Relaxed point defects in Ba3Sc2O5Cu2Te2 (I4/mmm)

Each is one defect in a periodic cell, named by the atoms that it adds and removes. Nearby atoms may have rearranged, and its site needn't be the most stable one. Unless it was free, the lattice is the bulk crystal's, which may come from another functional.

One interstitial O atom (Ba15Cu10O26Sc10Te10, charge -1, atomic moments summing to 0.8 μB), loosely relaxed in r2SCAN:
71
Lattice="8.4724 4.2362 0 4.2362 -8.4724 0 2.1181 2.1181 -14.5458" pbc="T T T"
Ba 8.506 -4.298 -14.531
Ba 4.307 0.017 -14.529
Ba 8.471 0.046 -14.532
Sc 6.33 -6.396 -12.602
Sc 6.404 -2.16 -12.589
Sc 10.581 -2.09 -12.604
Sc 6.374 2.114 -12.568
Sc 10.643 2.15 -12.602
O 10.586 -4.184 -12.524
O 6.396 -0.063 -12.528
O 4.196 2.089 -12.533
O 8.548 2.134 -12.524
O 6.385 -4.282 -12.298
O 4.29 -2.111 -12.307
O 8.494 -2.123 -12.278
O 12.689 -2.133 -12.298
O 10.599 0.034 -12.311
O 10.611 4.231 -12.264
Ba 8.607 -4.375 -10.66
Ba 12.725 0.002 -10.666
Ba 8.384 0.131 -10.661
Ba 8.357 4.114 -10.652
Ba 4.396 0.102 -10.645
O 6.369 2.108 -10.578
Te 6.306 -6.392 -8.91
Te 6.432 -2.197 -8.906
Te 10.571 -2.055 -8.895
Te 10.688 2.154 -8.87
Te 6.362 2.108 -8.128
Cu 6.382 -4.328 -7.294
Cu 12.653 -2.175 -7.295
Cu 4.379 -2.129 -7.287
Cu 8.504 -2.078 -7.278
Cu 2.112 0.03 -7.276
Cu 10.555 0.064 -7.281
Cu 10.587 -3.93 -7.128
Cu 6.364 -0.333 -7.135
Cu 3.936 2.094 -7.13
Cu 8.781 2.118 -7.132
Te 4.245 -4.254 -5.763
Te 8.431 -4.191 -5.66
Te 4.197 -0.059 -5.658
Te 8.517 -0.041 -5.635
Te 8.523 4.264 -5.647
Ba 6.358 2.126 -3.98
Ba 6.373 -6.352 -3.9
Ba 2.129 -2.141 -3.899
Ba 6.354 -2.124 -3.898
Ba 10.617 -2.136 -3.918
O 4.251 -6.374 -2.256
O 6.365 -4.242 -2.258
O 10.591 -4.242 -2.279
O 8.492 -2.11 -2.254
O 10.624 -0.02 -2.255
O 4.252 2.125 -2.251
O 8.478 2.11 -2.295
O 4.249 -2.144 -2.223
O 2.118 -0.011 -2.221
O 6.38 0.003 -2.248
Sc 4.263 -4.264 -1.967
Sc 8.481 -4.222 -1.996
Sc 4.249 -0.003 -2.006
Sc 8.5 0.005 -1.995
Sc 8.468 4.211 -1.994
O 4.263 0.001 -0.084
O 4.267 -4.35 -0.015
O 12.614 -4.268 -0.033
O 8.484 -4.15 -0.034
Ba 10.605 -2.123 -0.028
O 8.581 0.024 -0.033
Ba 6.316 2.09 -0.007

One interstitial Te atom (Ba15Cu10O25Sc10Te11, charge -2), loosely relaxed in r2SCAN:
71
Lattice="8.4724 4.2362 0 4.2362 -8.4724 0 2.1181 2.1181 -14.5458" pbc="T T T"
Sc 6.372 -6.351 -12.701
Sc 6.364 -2.128 -12.684
Sc 10.615 -2.119 -12.698
Sc 6.367 2.112 -12.727
Sc 10.618 2.102 -12.701
O 10.613 -4.182 -12.648
O 6.365 -0.066 -12.629
O 4.198 2.12 -12.633
O 8.552 2.106 -12.648
O 6.347 -4.261 -12.366
O 4.27 -2.15 -12.359
O 8.49 -2.124 -12.435
O 12.712 -2.096 -12.387
O 10.635 0.012 -12.37
O 10.618 4.229 -12.446
Ba 8.453 -4.21 -10.763
Ba 4.227 -0.043 -10.751
Ba 8.533 -0.038 -10.763
Ba 8.535 4.271 -10.78
Ba 12.728 -0.01 -10.684
Te 6.382 2.11 -10.013
Te 6.381 -6.379 -8.895
Te 6.393 -2.124 -8.887
Te 10.613 -2.139 -8.889
Te 10.61 2.115 -8.868
Cu 6.425 -4.277 -7.288
Cu 12.734 -2.233 -7.289
Cu 4.299 -2.058 -7.294
Cu 8.507 -2.073 -7.277
Cu 2.118 0.005 -7.26
Cu 10.517 -0.036 -7.277
Cu 10.609 -3.806 -6.99
Cu 6.371 -0.449 -6.978
Cu 3.789 2.095 -6.966
Te 6.355 2.101 -7.025
Cu 8.927 2.095 -6.971
Te 4.246 -4.249 -5.799
Te 8.379 -4.105 -5.553
Te 4.124 -0.121 -5.529
Te 8.579 -0.127 -5.516
Te 8.606 4.316 -5.527
Ba 6.387 -6.301 -3.907
Ba 2.107 -2.191 -3.903
Ba 6.306 -2.112 -3.902
Ba 10.662 -2.148 -3.925
Ba 6.364 2.113 -3.848
O 4.277 -6.358 -2.27
O 10.597 -4.216 -2.254
O 8.487 -2.116 -2.276
O 10.625 -0.043 -2.271
O 6.353 -4.216 -2.236
O 4.219 -2.156 -2.228
O 2.116 -0.009 -2.237
O 6.378 -0.028 -2.218
O 4.226 2.131 -2.219
O 8.505 2.109 -2.226
Sc 4.223 -0.015 -2.088
Sc 8.507 -0.033 -2.053
Sc 8.494 4.237 -2.053
Sc 4.245 -4.263 -2.018
Sc 8.481 -4.198 -2.049
O 4.244 -0.024 -0.174
Ba 6.408 -6.374 -0.085
O 4.22 -4.359 -0.079
O 12.632 -4.207 -0.1
O 8.5 -4.116 -0.096
Ba 2.14 -2.1 -0.08
Ba 6.339 -2.094 -0.08
Ba 10.612 -2.136 -0.069
O 8.611 -0.046 -0.099
Ba 6.345 2.08 -0.103

One interstitial Te atom (Ba15Cu10O25Sc10Te11, charge -1, atomic moments summing to 0.6 μB), loosely relaxed in r2SCAN:
71
Lattice="8.4724 4.2362 0 4.2362 -8.4724 0 2.1181 2.1181 -14.5458" pbc="T T T"
Sc 6.377 -6.349 -12.704
Sc 6.358 -2.124 -12.685
Sc 10.627 -2.13 -12.705
Sc 6.371 2.112 -12.743
Sc 10.608 2.096 -12.704
O 10.619 -4.199 -12.604
O 6.364 -0.054 -12.594
O 4.212 2.121 -12.601
O 8.538 2.1 -12.606
O 8.494 -2.127 -12.451
O 10.615 4.228 -12.455
O 6.346 -4.256 -12.374
O 4.261 -2.153 -12.373
O 12.721 -2.098 -12.389
O 10.639 0.001 -12.387
Ba 8.439 -4.192 -10.778
Ba 4.197 -0.067 -10.766
Ba 8.56 -0.065 -10.778
Ba 8.556 4.284 -10.787
Ba 12.724 -0.007 -10.687
Te 6.388 2.109 -9.993
Te 6.4 -6.358 -8.887
Te 10.611 -2.174 -8.871
Te 6.39 -2.092 -8.884
Te 10.583 2.106 -8.853
Cu 6.424 -4.234 -7.288
Cu 12.742 -2.221 -7.297
Cu 4.281 -2.053 -7.301
Cu 8.501 -2.084 -7.278
Cu 10.514 -0.051 -7.279
Cu 2.12 0.015 -7.276
Te 6.354 2.094 -7.222
Cu 10.61 -3.802 -6.897
Cu 6.365 -0.476 -6.904
Cu 3.768 2.115 -6.915
Cu 8.947 2.098 -6.89
Te 4.243 -4.247 -5.8
Te 8.381 -4.116 -5.544
Te 4.126 -0.108 -5.537
Te 8.571 -0.126 -5.518
Te 8.606 4.32 -5.531
Ba 6.376 -6.301 -3.892
Ba 2.119 -2.184 -3.889
Ba 6.306 -2.124 -3.889
Ba 10.662 -2.134 -3.907
Ba 6.366 2.113 -3.909
O 4.27 -6.358 -2.262
O 10.602 -4.235 -2.283
O 8.486 -2.119 -2.275
O 6.375 -0.011 -2.251
O 10.62 -0.032 -2.263
O 4.245 2.126 -2.252
O 8.489 2.108 -2.255
O 6.357 -4.225 -2.225
O 4.228 -2.15 -2.227
O 2.121 -0.008 -2.238
Sc 8.492 -4.209 -2.056
Sc 4.231 -0.008 -2.088
Sc 8.498 -0.029 -2.058
Sc 8.491 4.232 -2.057
Sc 4.244 -4.259 -2.015
O 4.255 -0.01 -0.164
Ba 6.397 -6.37 -0.088
O 4.219 -4.339 -0.076
O 8.517 -4.154 -0.101
O 12.645 -4.218 -0.101
Ba 2.138 -2.104 -0.084
Ba 6.346 -2.107 -0.085
Ba 10.609 -2.132 -0.071
O 8.576 -0.034 -0.102
Ba 6.357 2.085 -0.112

One interstitial Ba atom (Ba16Cu10O25Sc10Te10, charge +2), loosely relaxed in r2SCAN:
71
Lattice="8.4724 4.2362 0 4.2362 -8.4724 0 2.1181 2.1181 -14.5458" pbc="T T T"
O 6.377 -6.344 -14.521
O 6.377 -2.067 -14.537
O 10.521 -2.075 -14.539
O 10.583 2.041 -14.539
O 6.382 2.088 -14.537
Sc 6.377 -6.34 -12.608
Sc 6.355 -2.103 -12.608
Sc 10.567 -2.089 -12.612
Sc 6.343 2.11 -12.61
Sc 10.599 2.091 -12.612
O 10.579 -4.225 -12.363
O 12.706 -2.1 -12.377
O 10.604 4.229 -12.369
O 6.368 -4.222 -12.346
O 4.238 -2.122 -12.34
O 8.465 -2.097 -12.316
O 6.347 0.007 -12.318
O 10.589 0.002 -12.298
O 4.243 2.126 -12.329
O 8.472 2.11 -12.343
Ba 8.475 4.249 -10.946
Ba 8.473 -4.205 -10.77
Ba 4.241 -0.013 -10.777
Ba 8.453 0.006 -10.754
Ba 12.733 0.009 -10.776
Te 6.443 -6.276 -8.893
Te 6.352 -2.106 -8.894
Te 10.532 -2.024 -8.874
Te 10.659 2.044 -8.875
Te 6.296 2.082 -8.889
Cu 9.647 -4.183 -7.763
Cu 12.749 -1.129 -7.782
Cu 3.123 -0.021 -7.805
Cu 8.443 1.16 -7.761
Ba 8.501 4.264 -7.721
Cu 6.267 -0.085 -7.251
Cu 6.421 -4.1 -7.225
Cu 4.34 -2.224 -7.239
Cu 8.351 -2.044 -7.224
Cu 10.598 0.006 -7.125
Cu 4.275 2.106 -7.149
Te 4.252 -4.239 -5.576
Te 8.451 -4.234 -5.596
Te 4.245 -0.033 -5.6
Te 8.445 -0.024 -5.588
Te 8.463 4.214 -4.811
Ba 6.395 -6.331 -3.808
Ba 2.149 -2.171 -3.809
Ba 6.349 -2.126 -3.847
Ba 10.555 -2.09 -3.812
Ba 6.303 2.068 -3.812
O 6.348 -4.228 -2.215
O 4.249 -2.12 -2.212
O 8.454 -2.13 -2.225
O 6.355 -0.021 -2.197
O 10.59 -0.01 -2.168
O 4.236 2.113 -2.158
O 4.242 -6.327 -2.096
O 10.556 -4.242 -2.077
O 2.149 -0.013 -2.102
O 8.462 2.074 -2.081
Sc 8.476 4.234 -1.953
Sc 4.247 -4.245 -1.937
Sc 8.469 -4.224 -1.937
Sc 4.224 -0.022 -1.935
Sc 8.466 -0.012 -1.938
Ba 6.364 2.133 -0.088
Ba 6.348 -6.367 -0.045
Ba 2.091 -2.118 -0.047
Ba 6.343 -2.112 -0.044
Ba 10.617 -2.138 -0.045

One interstitial Ba atom (Ba16Cu10O25Sc10Te10, charge +1, atomic moments summing to 0.5 μB), loosely relaxed in r2SCAN:
71
Lattice="8.4724 4.2362 0 4.2362 -8.4724 0 2.1181 2.1181 -14.5458" pbc="T T T"
O 6.37 -6.347 -14.514
O 6.381 -2.062 -14.534
O 10.53 -2.076 -14.533
O 10.577 2.049 -14.535
O 6.388 2.093 -14.533
Sc 6.376 -6.341 -12.604
Sc 6.358 -2.102 -12.605
Sc 10.571 -2.093 -12.606
Sc 6.345 2.11 -12.607
Sc 10.599 2.096 -12.608
O 6.364 -4.222 -12.357
O 10.581 -4.228 -12.365
O 4.24 -2.112 -12.359
O 12.707 -2.106 -12.374
O 10.602 4.231 -12.368
O 8.468 -2.104 -12.329
O 6.352 0.008 -12.328
O 10.59 0.003 -12.314
O 4.244 2.125 -12.34
O 8.473 2.117 -12.346
Ba 8.473 4.247 -10.923
Ba 8.471 -4.212 -10.759
Ba 4.241 -0.008 -10.763
Ba 8.455 0.002 -10.753
Ba 12.732 0.015 -10.775
Te 6.444 -6.287 -8.873
Te 6.347 -2.093 -8.917
Te 10.562 -2.039 -8.886
Te 6.306 2.088 -8.87
Te 10.612 2.055 -8.888
Cu 9.57 -4.179 -7.809
Cu 12.764 -1.084 -7.828
Cu 3.162 -0.051 -7.826
Cu 8.433 1.13 -7.772
Ba 8.489 4.269 -7.672
Cu 6.439 -4.084 -7.263
Cu 4.302 -2.297 -7.294
Cu 8.371 -2.008 -7.275
Cu 6.253 -0.089 -7.258
Cu 10.602 -0.001 -7.17
Cu 4.273 2.097 -7.135
Te 4.257 -4.251 -5.56
Te 8.452 -4.225 -5.585
Te 4.24 -0.045 -5.579
Te 8.45 -0.027 -5.57
Te 8.472 4.199 -4.782
Ba 6.35 -2.125 -3.856
Ba 6.405 -6.324 -3.811
Ba 2.15 -2.179 -3.815
Ba 10.548 -2.078 -3.812
Ba 6.301 2.065 -3.822
O 6.353 -4.223 -2.196
O 4.249 -2.118 -2.203
O 8.454 -2.126 -2.211
O 6.353 -0.02 -2.187
O 4.244 -6.326 -2.081
O 10.56 -4.237 -2.067
O 2.149 -0.012 -2.083
O 10.591 -0.007 -2.146
O 4.239 2.118 -2.146
O 8.463 2.077 -2.072
Sc 4.249 -4.244 -1.936
Sc 8.474 -4.222 -1.934
Sc 4.224 -0.018 -1.936
Sc 8.464 -0.008 -1.937
Sc 8.478 4.235 -1.945
Ba 6.364 2.134 -0.085
Ba 6.351 -6.363 -0.037
Ba 2.096 -2.118 -0.038
Ba 6.346 -2.112 -0.041
Ba 10.616 -2.133 -0.038

One interstitial Cu atom (Ba15Cu11O25Sc10Te10, charge +1), relaxed in r2SCAN:
71
Lattice="8.4724 4.2362 0 4.2362 -8.4724 0 2.1181 2.1181 -14.5458" pbc="T T T"
Ba 8.487 4.235 -14.521
Sc 6.387 -6.351 -12.631
Sc 6.372 -2.113 -12.641
Sc 10.615 -2.114 -12.613
Sc 6.377 2.126 -12.604
Sc 10.613 2.103 -12.609
O 6.38 -4.233 -12.383
O 10.622 -4.228 -12.369
O 4.263 -2.124 -12.391
O 8.494 -2.106 -12.388
O 12.74 -2.124 -12.378
O 6.38 -0.001 -12.388
O 4.255 2.127 -12.393
O 8.499 2.119 -12.36
O 10.62 4.237 -12.391
O 10.624 -0.002 -12.344
Ba 8.475 -4.197 -10.718
Ba 4.263 -0.006 -10.724
Ba 8.506 -0.017 -10.678
Ba 12.777 -0.027 -10.698
Ba 8.538 4.259 -10.674
Te 6.339 2.123 -9.154
Te 10.745 2.101 -9.024
Te 6.404 -2.125 -8.894
Te 10.656 -2.115 -8.932
Te 6.463 -6.331 -8.843
Cu 10.376 -4.196 -7.456
Cu 6.123 -0.024 -7.45
Cu 8.554 -2.15 -7.371
Cu 12.791 -2.054 -7.365
Cu 10.629 -0.062 -7.367
Cu 2.148 0.027 -7.369
Cu 6.236 -4.197 -7.295
Cu 4.306 -2.085 -7.294
Cu 4.477 2.116 -7.271
Cu 9.448 2.12 -6.939
Cu 7.077 2.129 -6.796
Te 8.399 0.015 -5.853
Te 8.41 -4.234 -5.762
Te 8.399 4.236 -5.846
Te 4.183 -4.227 -5.728
Te 4.189 0.011 -5.723
Ba 6.334 -6.353 -3.954
Ba 10.561 -2.117 -3.95
Ba 2.105 -2.117 -3.877
Ba 6.334 -2.116 -3.943
Ba 6.312 2.125 -3.809
O 4.226 -6.359 -2.304
O 6.347 -4.235 -2.28
O 10.582 -4.222 -2.251
O 4.227 -2.119 -2.261
O 8.459 -2.115 -2.295
O 2.11 0.006 -2.261
O 10.578 -0.011 -2.27
O 6.346 -0.007 -2.244
O 4.209 2.123 -2.239
O 8.463 2.116 -2.24
Sc 4.235 -4.243 -2.019
Sc 8.457 -4.223 -1.992
Sc 4.228 -0.002 -1.981
Sc 8.467 -0.013 -1.981
Sc 8.467 4.247 -1.995
O 4.248 -4.248 -0.06
O 4.247 -8.454 -0.044
Ba 6.374 -6.351 -0.034
O 8.476 -4.211 -0.034
Ba 2.125 -2.121 -0.025
Ba 6.349 -2.114 -0.023
Ba 10.604 -2.119 -0.03
O 4.246 0.002 -0.026
O 8.481 -0.03 -0.027

One interstitial Sc atom (Ba15Cu10O25Sc11Te10, charge +3), loosely relaxed in r2SCAN:
71
Lattice="8.4724 4.2362 0 4.2362 -8.4724 0 2.1181 2.1181 -14.5458" pbc="T T T"
Sc 10.518 -2.053 -12.66
Sc 6.281 2.046 -12.663
Sc 10.671 2.059 -12.658
Sc 6.427 -6.271 -12.626
Sc 6.349 -2.119 -12.624
O 4.225 -2.099 -12.352
O 8.486 -2.134 -12.369
O 6.377 0.016 -12.358
O 10.59 0.003 -12.371
O 6.336 -4.242 -12.329
O 10.71 -4.237 -12.308
O 12.708 -2.235 -12.312
O 4.24 2.122 -12.338
O 8.472 2.237 -12.348
O 10.475 4.238 -12.298
Sc 8.477 4.238 -12.146
Ba 8.525 -4.217 -10.627
Ba 4.188 -0.014 -10.629
Ba 8.466 0.049 -10.64
Ba 12.712 -0.046 -10.63
Ba 8.463 4.236 -9.304
Te 6.351 -2.129 -8.934
Te 6.447 -6.222 -8.747
Te 10.463 -2.022 -8.713
Te 6.265 1.976 -8.698
Te 10.714 2.033 -8.72
Cu 10.261 -4.278 -7.279
Cu 12.723 -1.805 -7.258
Cu 2.418 0.071 -7.266
Cu 8.503 1.801 -7.266
Cu 6.265 -4.071 -7.183
Cu 8.301 -2.181 -7.206
Cu 4.38 -2.062 -7.207
Cu 6.431 -0.213 -7.181
Cu 10.608 -0.005 -7.099
Cu 4.217 2.151 -7.095
Te 8.486 4.249 -5.984
Te 8.377 -4.21 -5.593
Te 4.232 -4.148 -5.594
Te 8.488 -0.095 -5.597
Te 4.305 -0.007 -5.61
Ba 6.383 2.153 -4.117
Ba 6.336 -6.373 -3.991
Ba 2.084 -2.107 -3.991
Ba 10.629 -2.15 -3.992
Ba 6.338 -2.105 -3.92
O 4.237 -6.366 -2.252
O 10.606 -4.255 -2.287
O 8.484 -2.122 -2.251
O 2.104 0.003 -2.278
O 6.35 0.017 -2.264
O 10.59 -0.01 -2.259
O 4.249 2.12 -2.302
O 8.462 2.127 -2.291
O 6.347 -4.238 -2.224
O 4.213 -2.118 -2.228
Sc 8.447 -4.22 -2.061
Sc 4.204 -0.013 -2.063
Sc 8.501 -0.029 -2.06
Sc 4.224 -4.238 -2.031
Sc 8.495 4.254 -2.006
Ba 6.34 2.1 -0.587
Ba 6.355 -6.315 -0.145
O 8.488 -4.258 -0.063
Ba 2.127 -2.149 -0.14
Ba 6.323 -2.118 -0.13
Ba 10.602 -2.123 -0.143
O 4.222 0.02 -0.066
O 8.483 0.018 -0.063
O 4.219 -4.251 -0.041
O 8.474 4.237 -0.031

One interstitial Sc atom (Ba15Cu10O25Sc11Te10, charge +2, atomic moments summing to 0.8 μB), loosely relaxed in r2SCAN:
71
Lattice="8.4724 4.2362 0 4.2362 -8.4724 0 2.1181 2.1181 -14.5458" pbc="T T T"
Sc 6.421 -6.289 -12.658
Sc 10.547 -2.081 -12.667
Sc 6.306 2.069 -12.666
Sc 10.669 2.052 -12.681
Sc 6.355 -2.123 -12.614
O 8.493 -2.128 -12.357
O 10.602 -0.015 -12.359
O 8.49 2.171 -12.391
O 10.561 4.227 -12.403
O 6.358 -4.245 -12.328
O 10.688 -4.241 -12.284
O 12.727 -2.194 -12.335
O 4.237 -2.124 -12.339
O 6.362 0.015 -12.35
O 4.248 2.131 -12.34
Sc 8.52 4.22 -12.223
Ba 8.463 0.068 -10.655
Ba 8.537 -4.225 -10.626
Ba 12.706 -0.061 -10.639
Ba 4.18 -0.005 -10.647
Ba 8.386 4.248 -9.312
Te 6.343 -2.123 -8.95
Te 6.43 -6.214 -8.721
Te 10.424 -1.997 -8.665
Te 10.697 2.059 -8.742
Te 6.252 1.967 -8.647
Cu 2.382 0.061 -7.263
Cu 10.304 -4.248 -7.184
Cu 6.284 -4.069 -7.193
Cu 8.252 -2.175 -7.185
Cu 4.377 -2.063 -7.224
Cu 12.68 -1.847 -7.202
Cu 6.416 -0.222 -7.177
Cu 8.518 1.82 -7.221
Cu 10.595 0.063 -7.088
Cu 4.185 2.152 -7.077
Te 8.486 4.24 -5.883
Te 8.367 -4.208 -5.572
Te 4.243 -4.145 -5.588
Te 8.474 -0.094 -5.582
Te 4.289 -0.019 -5.609
Ba 6.382 2.152 -4.105
Ba 6.326 -6.363 -3.979
Ba 2.087 -2.113 -3.973
Ba 10.636 -2.141 -3.983
Ba 6.33 -2.115 -3.904
O 4.245 -6.353 -2.266
O 10.605 -4.234 -2.307
O 8.486 -2.128 -2.276
O 2.111 0.003 -2.297
O 6.35 -0.005 -2.277
O 10.6 -0.016 -2.271
O 4.231 2.119 -2.322
O 8.481 2.121 -2.3
O 6.345 -4.232 -2.226
O 4.209 -2.122 -2.23
Sc 8.441 -4.214 -2.073
Sc 4.198 -0.02 -2.065
Sc 8.513 -0.041 -2.076
Sc 4.228 -4.235 -2.017
Sc 8.506 4.266 -2.041
Ba 6.352 2.111 -0.653
O 4.274 -8.43 -0.068
Ba 6.362 -6.315 -0.131
O 8.475 -4.24 -0.079
Ba 2.107 -2.146 -0.114
Ba 6.33 -2.104 -0.093
Ba 10.612 -2.136 -0.128
O 4.192 0.007 -0.076
O 8.523 -0.046 -0.089
O 4.222 -4.251 -0.032

O in place of one Ba atom (Ba14Cu10O26Sc10Te10, charge -2), relaxed in r2SCAN:
70
Lattice="8.4724 4.2362 0 4.2362 -8.4724 0 2.1181 2.1181 -14.5458" pbc="T T T"
O 6.453 2.069 -14.535
O 10.545 2.06 -14.543
O 10.545 6.235 -14.544
Sc 6.393 -6.398 -12.599
Sc 6.395 -2.156 -12.623
Sc 10.637 -2.129 -12.601
Sc 6.39 2.096 -12.595
Sc 10.613 2.078 -12.583
O 6.388 -4.273 -12.32
O 10.638 -4.256 -12.323
O 4.268 -2.156 -12.314
O 8.517 -2.134 -12.33
O 12.751 -2.149 -12.268
O 6.395 -0.029 -12.301
O 4.275 2.076 -12.31
O 8.502 2.091 -12.265
O 10.632 4.194 -12.281
O 10.629 -0.027 -12.247
Ba 8.513 -4.265 -10.7
Ba 4.3 -0.04 -10.657
Ba 8.499 -0.028 -10.643
Ba 12.763 -0.026 -10.64
Ba 8.503 4.206 -10.649
Te 6.436 -6.42 -8.864
Te 10.634 2.106 -8.88
Te 10.621 -2.164 -8.838
Te 6.423 -2.125 -8.797
Te 6.426 2.102 -8.785
Cu 6.664 -4.3 -7.363
Cu 12.779 -2.444 -7.367
Cu 4.258 -1.873 -7.255
Cu 2.083 -0.082 -7.271
Cu 10.387 -0.005 -7.34
Cu 4.325 2.147 -7.265
Cu 10.628 -4.227 -7.156
Cu 8.585 -2.249 -7.181
Cu 6.165 -0.027 -7.187
Cu 8.569 2.133 -7.207
Te 4.276 -4.282 -6.212
Te 8.408 -0.05 -5.697
Te 8.497 -4.306 -5.58
Te 4.112 0.092 -5.597
Te 8.543 4.198 -5.594
O 4.146 -4.175 -4.215
Ba 2.193 -2.211 -3.864
Ba 6.285 -2.249 -3.928
Ba 10.715 -2.071 -3.921
Ba 6.35 2.081 -3.888
O 10.634 -4.24 -2.299
O 8.507 -2.141 -2.314
O 6.366 -0.07 -2.287
O 8.476 2.063 -2.263
Sc 4.323 -4.319 -2.079
O 4.26 -2.114 -2.143
O 10.567 -0.035 -2.118
O 4.194 -6.406 -1.992
Sc 8.492 -4.271 -1.998
O 6.41 -4.174 -1.998
O 2.143 -0.129 -2.029
Sc 8.47 -0.059 -1.985
Sc 4.224 0.007 -1.979
O 4.364 2.106 -2.022
Sc 8.54 4.226 -1.989
Ba 6.383 -6.364 -0.25
Ba 2.181 -2.183 -0.086
Ba 6.333 -2.169 -0.075
Ba 10.656 -2.129 -0.071
O 4.237 -4.225 -0.009
O 8.613 -4.174 -0.003
Ba 6.374 2.101 -0.049

O in place of one Ba atom (Ba14Cu10O26Sc10Te10, charge -4), relaxed in r2SCAN:
70
Lattice="8.4724 4.2362 0 4.2362 -8.4724 0 2.1181 2.1181 -14.5458" pbc="T T T"
O 6.222 -2.081 -14.521
O 6.387 1.941 -14.533
O 2.17 2.006 -14.489
O 10.52 2.286 -14.544
O 10.589 -2.123 -14.419
Sc 6.331 -2.153 -12.576
Sc 6.336 2.067 -12.585
Sc 10.552 2.125 -12.603
Sc 6.35 -6.377 -12.547
Sc 10.559 -2.166 -12.525
O 6.34 -4.263 -12.278
O 10.575 -4.294 -12.282
O 4.19 -2.131 -12.308
O 8.432 -2.149 -12.271
O 12.701 -2.149 -12.3
O 6.334 -0.039 -12.273
O 10.566 0.009 -12.324
O 4.235 2.077 -12.266
O 8.455 2.083 -12.287
O 10.563 4.207 -12.243
Ba 4.209 -0.031 -10.654
Ba 8.483 -0.032 -10.662
Ba 12.688 0.008 -10.689
Ba 8.435 4.172 -10.651
Ba 8.482 -4.278 -10.534
Te 6.272 -6.449 -9.004
Te 6.301 -2.105 -8.977
Te 10.653 -2.063 -8.937
Te 6.436 1.996 -8.907
Te 10.591 2.099 -8.774
Cu 5.966 -4.294 -7.529
Cu 8.482 -1.828 -7.459
Cu 4.209 1.707 -7.524
Cu 10.909 -4.265 -7.436
Cu 12.749 -2.219 -7.323
Cu 6.192 -0.118 -7.269
Cu 2.109 0.046 -7.265
Cu 4.335 -2.205 -7.185
Cu 10.423 -0.014 -7.189
Cu 8.479 2.236 -7.184
Te 8.413 -4.308 -6.638
Te 4.152 -4.378 -5.698
Te 8.315 0.035 -5.659
Te 4.157 -0.061 -5.645
Te 8.523 4.306 -5.596
Ba 6.498 -2.455 -3.964
Ba 6.048 2.32 -3.969
Ba 2.079 -2.131 -3.891
O 8.644 -4.02 -3.819
Ba 10.428 -2.246 -3.846
O 4.231 -2.2 -2.319
O 6.305 -0.04 -2.321
O 10.513 0.004 -2.255
O 8.384 2.13 -2.327
O 4.109 -6.389 -2.007
Sc 4.206 -4.318 -1.964
Sc 8.375 -4.334 -1.966
O 2.118 -0.155 -2.035
Sc 4.218 -0.055 -1.99
Sc 8.362 0.025 -1.989
O 10.639 -4.271 -1.93
O 6.265 -4.223 -1.901
O 8.41 -2.033 -1.919
O 4.281 2.021 -1.914
Sc 8.478 4.236 -1.942
Ba 6.346 -6.412 -0.179
Ba 6.348 -2.18 -0.072
Ba 10.5 -2.186 -0.072
Ba 6.301 2.162 -0.058
Ba 2.108 -2.145 -0.044

O in place of one Ba atom (Ba14Cu10O26Sc10Te10, charge -3, atomic moments summing to 0.7 μB), relaxed in r2SCAN:
70
Lattice="8.4724 4.2362 0 4.2362 -8.4724 0 2.1181 2.1181 -14.5458" pbc="T T T"
O 6.343 -2.106 -14.494
O 10.768 -2.045 -14.538
O 10.49 2.043 -14.529
O 6.47 2.113 -14.525
O 10.532 6.221 -14.533
Sc 6.387 -6.4 -12.589
Sc 6.394 -2.158 -12.585
Sc 10.641 -2.121 -12.591
Sc 6.388 2.106 -12.592
Sc 10.607 2.079 -12.571
O 6.38 -4.28 -12.298
O 10.64 -4.249 -12.315
O 4.255 -2.161 -12.294
O 8.524 -2.13 -12.328
O 6.395 -0.015 -12.299
O 4.275 2.078 -12.319
O 8.496 2.096 -12.252
O 10.624 4.193 -12.285
O 12.751 -2.142 -12.246
O 10.636 -0.023 -12.23
Ba 8.511 -4.27 -10.707
Ba 4.301 -0.039 -10.668
Ba 8.504 -0.015 -10.646
Ba 12.769 -0.034 -10.577
Ba 8.497 4.215 -10.645
Te 6.454 -6.439 -8.915
Te 10.591 -2.181 -8.899
Te 6.45 -2.095 -8.866
Te 10.612 2.126 -8.927
Te 6.409 2.108 -8.787
Cu 6.704 -4.279 -7.455
Cu 12.765 -2.453 -7.436
Cu 4.274 -1.846 -7.355
Cu 10.362 -0.016 -7.382
Cu 2.101 -0.074 -7.284
Cu 4.281 2.123 -7.26
Cu 10.648 -4.202 -7.172
Cu 8.572 -2.261 -7.214
Cu 6.187 -0.016 -7.207
Cu 8.595 2.079 -7.226
Te 4.295 -4.29 -6.388
Te 8.413 -0.08 -5.701
Te 8.498 -4.309 -5.609
Te 4.124 0.064 -5.612
Te 8.563 4.192 -5.631
O 4.075 -4.111 -4.001
Ba 2.217 -2.251 -3.862
Ba 6.215 -2.328 -3.942
Ba 10.8 -2.015 -3.932
Ba 6.353 2.08 -3.89
O 10.648 -4.236 -2.318
O 8.505 -2.148 -2.333
O 6.354 -0.074 -2.307
O 8.469 2.052 -2.257
Sc 4.323 -4.322 -2.045
Sc 8.512 -4.251 -1.991
O 4.257 -2.087 -2.042
O 2.144 -0.122 -2.015
Sc 8.453 -0.08 -1.978
Sc 4.231 0.006 -1.971
O 10.528 -0.043 -2.02
O 4.37 2.119 -2.022
Sc 8.541 4.221 -1.979
O 4.208 -6.423 -1.935
O 6.43 -4.178 -1.94
Ba 6.395 -6.358 -0.229
Ba 2.179 -2.195 -0.086
Ba 6.314 -2.175 -0.069
Ba 10.666 -2.112 -0.058
Ba 6.375 2.101 -0.048
